Relaxed surfaces of Cs2MnS2 (Ibam)

Miller indices refer to the conventional cell with roughly a = 7.5 Å, b = 14.0 Å, c = 6.4 Å. A slab's termination, or an adsorbate's site, needn't be the most stable one. Unless it was free, the lattice is the bulk crystal's, which may come from another functional.

A (010) slab (8 Cs, 4 Mn and 8 S atoms), relaxed in r2SCAN:
20
Lattice="6.3615 0 0 0 7.4303 0 0 0 27.5179" pbc="T T F"
Cs 3.181 1.354 8.165
Cs 0 6.076 8.165
S 0 2.412 8.992
S 3.181 5.018 8.992
Mn 1.59 3.715 10.298
Mn 4.771 3.715 10.298
S 3.181 2.401 11.58
S 0 5.029 11.58
Cs 0 1.18 12.362
Cs 3.181 6.25 12.362
Cs 3.181 2.535 15.156
Cs 0 4.895 15.156
S 0 1.314 15.937
S 3.181 6.116 15.937
Mn 1.59 0 17.22
Mn 4.771 0 17.22
S 3.181 1.303 18.526
S 0 6.128 18.526
Cs 0 2.361 19.353
Cs 3.181 5.069 19.353

A (110) slab (8 Cs, 4 Mn and 8 S atoms), relaxed in r2SCAN:
20
Lattice="6.3615 0 0 3.1807 7.8933 0 0 0 29.3487" pbc="T T F"
Cs 6.362 0.697 8.382
S 3.181 0.533 9.667
Cs 6.361 4.883 10.145
S 3.181 6.17 10.848
Mn 4.792 7.89 11.433
Mn 7.931 7.89 11.433
S 6.361 1.773 11.897
Cs 3.181 3.067 12.518
S 6.361 7.337 13.191
Cs 3.181 7.274 14.629
Cs 6.361 4.117 14.72
S 3.181 4.054 16.157
Cs 3.181 0.43 16.831
S 6.361 1.725 17.452
Mn 1.611 3.5 17.915
Mn 4.751 3.5 17.915
S 6.361 5.221 18.5
Cs 3.181 6.508 19.203
S 3.181 2.964 19.682
Cs 6.362 2.8 20.967
